Relaxed surfaces of VIr3 (Pm-3m)

Miller indices refer to the conventional cell with roughly a = 3.8 Å. A slab's termination, or an adsorbate's site, needn't be the most stable one. Unless it was free, the lattice is the bulk crystal's, which may come from another functional.

A (111) slab (21 Ir and 7 V atoms), relaxed in PBEsol:
28
Lattice="5.3656 0 0 2.6828 4.6468 0 0 0 27.703" pbc="T T F"
Ir 4.057 2.342 7.333
Ir 6.675 2.342 7.333
Ir 5.366 4.609 7.333
V 0 0 7.4
V 5.366 3.098 9.358
Ir 1.34 0.774 9.479
Ir 4.026 0.774 9.479
Ir 2.683 3.1 9.479
V 2.683 1.549 11.69
Ir 5.366 1.547 11.659
Ir 4.022 3.873 11.659
Ir 6.709 3.873 11.659
V 0 0 13.852
Ir 2.683 0 13.852
Ir 1.341 2.323 13.852
Ir 4.024 2.323 13.852
Ir 1.34 0.773 16.044
Ir 4.026 0.773 16.044
Ir 2.683 3.1 16.044
V 5.366 3.098 16.013
Ir 5.366 1.547 18.224
Ir 4.023 3.873 18.224
Ir 6.709 3.873 18.224
V 2.683 1.549 18.345
V 0 0 20.303
Ir 2.683 0.037 20.37
Ir 1.374 2.305 20.37
Ir 3.992 2.305 20.37

A (221) slab (54 Ir and 18 V atoms), relaxed in PBEsol:
72
Lattice="5.3656 0 0 0 16.0969 0 0 0 25.9422" pbc="T T F"
Ir 1.395 1.29 7.415
Ir 3.97 1.29 7.415
Ir 2.683 7.06 8.019
Ir 0 15.188 8.009
V 0 7.038 8.09
V 2.683 15.284 8.061
Ir 1.368 4.918 8.6
Ir 3.998 4.918 8.6
Ir 1.305 13.014 8.597
Ir 4.06 13.014 8.597
V 2.683 2.642 9.134
Ir 0 2.695 9.222
Ir 2.683 10.734 9.243
V 0 10.793 9.26
Ir 1.342 8.528 9.707
Ir 4.024 8.528 9.707
Ir 1.335 0.445 9.86
Ir 4.03 0.445 9.86
V 2.683 6.221 10.349
Ir 0 6.263 10.412
V 0 14.266 10.378
Ir 2.683 14.319 10.473
Ir 1.336 4.008 11.122
Ir 4.029 4.008 11.122
Ir 1.333 12.066 11.063
Ir 4.033 12.066 11.063
V 0 1.836 11.74
Ir 2.683 1.785 11.717
Ir 0 9.825 11.659
V 2.683 9.841 11.676
Ir 1.336 7.601 12.316
Ir 4.03 7.601 12.316
Ir 1.347 15.658 12.372
Ir 4.019 15.658 12.372
V 0 5.366 12.971
Ir 2.683 5.366 12.971
Ir 0 13.414 12.971
V 2.683 13.414 12.971
Ir 1.336 3.13 13.626
Ir 4.03 3.13 13.626
Ir 1.347 11.17 13.571
Ir 4.019 11.17 13.571
V 0 8.896 14.202
Ir 2.683 8.946 14.225
Ir 0 0.906 14.283
V 2.683 0.89 14.266
Ir 1.336 6.723 14.82
Ir 4.029 6.723 14.82
Ir 1.333 14.762 14.88
Ir 4.033 14.762 14.88
Ir 0 4.468 15.53
Ir 2.683 12.51 15.469
V 2.683 4.51 15.593
V 0 12.562 15.564
Ir 1.335 10.286 16.083
Ir 4.03 10.286 16.083
Ir 1.342 2.204 16.235
Ir 4.024 2.204 16.235
Ir 0 8.037 16.72
V 0 16.035 16.682
Ir 2.683 16.095 16.7
V 2.683 8.089 16.808
Ir 1.368 5.813 17.343
Ir 3.998 5.813 17.343
Ir 1.305 13.814 17.345
Ir 4.06 13.814 17.345
V 0 3.693 17.852
Ir 2.683 3.672 17.924
V 2.683 11.544 17.881
Ir 0 11.64 17.933
Ir 1.395 9.441 18.528
Ir 3.97 9.441 18.528

A (110) slab (36 Ir and 12 V atoms), relaxed in PBEsol:
48
Lattice="5.3656 0 0 0 7.5881 0 0 0 30.6569" pbc="T T F"
Ir 1.287 5.691 7.434
Ir 4.079 5.691 7.434
Ir 2.683 3.801 8.719
V 0 3.912 8.714
V 0 7.47 8.714
Ir 2.683 7.582 8.719
Ir 1.346 1.897 9.903
Ir 4.02 1.897 9.903
Ir 1.338 5.691 9.994
Ir 4.028 5.691 9.994
Ir 0 0.008 11.313
V 2.683 0.064 11.297
V 2.683 3.73 11.297
Ir 0 3.786 11.313
Ir 1.344 1.897 12.637
Ir 4.021 1.897 12.637
Ir 1.345 5.691 12.65
Ir 4.02 5.691 12.65
V 0 3.819 13.997
Ir 2.683 3.803 13.992
V 0 7.563 13.997
Ir 2.683 7.579 13.992
Ir 1.34 1.897 15.314
Ir 4.026 1.897 15.314
Ir 1.343 5.691 15.343
Ir 4.022 5.691 15.343
Ir 0 0.009 16.665
V 2.683 0.025 16.66
Ir 0 3.785 16.665
V 2.683 3.769 16.66
Ir 1.337 1.897 18.007
Ir 4.028 1.897 18.007
Ir 1.339 5.691 18.02
Ir 4.027 5.691 18.02
Ir 2.683 3.802 19.344
Ir 2.683 7.58 19.344
V 0 3.858 19.36
V 0 7.524 19.36
Ir 1.345 1.897 20.663
Ir 4.021 1.897 20.663
Ir 1.337 5.691 20.754
Ir 4.028 5.691 20.754
Ir 0 0.007 21.938
V 2.683 0.118 21.943
V 2.683 3.676 21.943
Ir 0 3.788 21.938
Ir 1.396 1.897 23.223
Ir 3.97 1.897 23.223

A (211) slab (42 Ir and 14 V atoms), relaxed in PBEsol:
56
Lattice="5.3656 0 0 0 13.143 0 0 0 25.4024" pbc="T T F"
Ir 2.683 13.102 7.411
V 0 0.036 7.511
Ir 1.314 2.173 8.119
Ir 4.051 2.173 8.119
Ir 1.342 8.885 8.187
Ir 4.023 8.885 8.187
V 2.683 10.948 8.835
Ir 0 10.987 8.788
Ir 0 4.311 8.857
V 2.683 4.355 8.936
Ir 1.337 0.009 9.646
Ir 4.029 0.009 9.646
Ir 1.362 6.563 9.607
Ir 4.004 6.563 9.607
V 0 2.222 10.31
V 0 8.717 10.325
Ir 2.683 2.205 10.402
Ir 2.683 8.741 10.395
Ir 1.339 4.383 11.141
Ir 4.026 4.383 11.141
Ir 1.352 10.97 11.162
Ir 4.013 10.97 11.162
V 2.683 6.586 11.842
Ir 0 6.584 11.922
Ir 0 13.133 11.958
V 2.683 13.135 11.955
Ir 1.341 2.191 12.701
Ir 4.024 2.191 12.701
Ir 1.341 8.762 12.701
Ir 4.024 8.762 12.701
V 0 4.389 13.448
Ir 2.683 4.391 13.445
Ir 2.683 10.94 13.481
V 0 10.938 13.561
Ir 1.331 6.554 14.24
Ir 4.035 6.554 14.24
Ir 1.344 13.141 14.261
Ir 4.022 13.141 14.261
Ir 0 2.176 15
Ir 0 8.783 15.008
V 2.683 2.159 15.092
V 2.683 8.807 15.077
Ir 1.346 4.372 15.757
Ir 4.02 4.372 15.757
Ir 1.321 10.961 15.796
Ir 4.044 10.961 15.796
V 0 0.026 16.467
Ir 2.683 0.07 16.545
Ir 2.683 6.537 16.615
V 0 6.576 16.568
Ir 1.341 8.639 17.215
Ir 4.025 8.639 17.215
Ir 1.368 2.208 17.283
Ir 3.997 2.208 17.283
V 2.683 4.345 17.891
Ir 0 4.422 17.991
